Relaxed surfaces of ZnMgCd2Te4 (P-4m2)

Miller indices refer to the conventional cell with roughly a = 4.5 Å, c = 12.9 Å. A slab's termination, or an adsorbate's site, needn't be the most stable one. Unless it was free, the lattice is the bulk crystal's, which may come from another functional.

A (100) slab (6 Cd, 3 Mg, 12 Te and 3 Zn atoms), relaxed in r2SCAN with the first 8 atoms held:
24
Lattice="4.531 0 0 0 12.9014 0 0 0 25.7076" pbc="T T F"
Zn 0 0 11.721
Te 2.266 1.437 11.721
Mg 0 6.451 11.721
Te 2.266 8.075 11.721
Cd 2.266 3.131 13.987
Te 0 4.826 13.987
Cd 2.266 9.77 13.987
Te 0 11.465 13.987
Te 2.266 8.222 6.929
Te 2.266 1.494 7.022
Mg 0 6.91 7.677
Zn 0 0.409 7.806
Cd 2.266 9.67 9.334
Cd 2.266 3.068 9.366
Te 0 4.805 9.449
Te 0 11.382 9.553
Te 2.266 1.424 16.234
Te 2.266 8.003 16.218
Zn 0 12.861 16.289
Mg 0 6.367 16.36
Cd 2.266 10.196 17.901
Cd 2.266 3.589 17.97
Te 0 11.603 18.596
Te 0 4.956 18.748

A (114) slab (10 Cd, 5 Mg, 20 Te and 5 Zn atoms), relaxed in r2SCAN:
40
Lattice="6.4079 0 0 0 18.1849 0 0 0 23.7201" pbc="T T F"
Te 1.547 4.571 7.047
Te 1.568 9.191 7.014
Te 1.715 18.013 7.107
Te 1.452 13.814 7.359
Mg 2.837 6.879 7.748
Cd 2.856 2.254 7.804
Cd 2.825 11.48 7.914
Zn 2.862 15.883 8.027
Mg 0.141 4.591 9.438
Te 4.939 6.883 9.503
Cd 0.172 9.215 9.458
Cd 0.188 18.133 9.469
Te 4.975 2.289 9.601
Zn 0.114 13.657 9.621
Te 4.932 15.824 9.597
Te 4.916 11.51 9.735
Te 1.687 4.589 11.8
Cd 3.307 6.921 11.818
Te 1.682 13.563 11.826
Te 1.687 0.048 11.92
Mg 3.343 2.319 11.86
Te 1.682 9.259 11.894
Zn 3.299 11.411 11.86
Cd 3.307 15.901 11.902
Te 4.916 11.312 13.985
Te 4.975 2.348 14.119
Te 4.932 6.998 14.123
Zn 0.114 9.165 14.099
Te 4.939 15.939 14.217
Mg 0.141 0.046 14.282
Cd 0.188 4.689 14.252
Cd 0.172 13.607 14.262
Zn 2.862 6.939 15.693
Cd 2.825 11.342 15.807
Cd 2.856 2.383 15.916
Mg 2.837 15.943 15.972
Te 1.452 9.008 16.361
Te 1.715 4.809 16.613
Te 1.547 0.066 16.673
Te 1.568 13.631 16.706

A (112) slab (8 Cd, 4 Mg, 16 Te and 4 Zn atoms), relaxed in r2SCAN with the first 14 atoms held:
32
Lattice="6.4079 0 0 0 14.4051 0 0 0 27.2508" pbc="T T F"
Cd 0 1.379 11.452
Cd 3.204 8.75 11.536
Te 4.806 13.554 12.133
Te 1.602 6.519 12.217
Mg 3.204 4.352 12.929
Zn 0 11.555 12.929
Te 1.602 2.185 13.641
Te 4.806 9.555 13.725
Cd 3.204 14.359 14.322
Cd 0 7.325 14.406
Te 1.602 12.129 15.003
Te 4.806 5.094 15.086
Mg 0 2.927 15.798
Zn 3.204 10.129 15.798
Te 4.512 12.236 7.904
Zn 6.367 13.7 8.617
Te 4.537 7.806 9.193
Te 1.798 0.778 9.295
Cd 5.849 10.181 9.276
Zn 3.144 13.044 10.089
Mg 5.909 5.866 10.567
Te 4.642 3.486 10.684
Te 1.578 10.985 10.869
Te 4.777 0.728 16.548
Te 1.531 8.24 16.624
Cd 2.679 5.758 16.76
Cd 6.338 12.814 17.209
Te 4.879 10.481 17.873
Mg 2.614 1.427 18.099
Te 1.306 3.776 18.119
Cd 3.087 12.148 18.835
Te 1.261 13.909 19.56
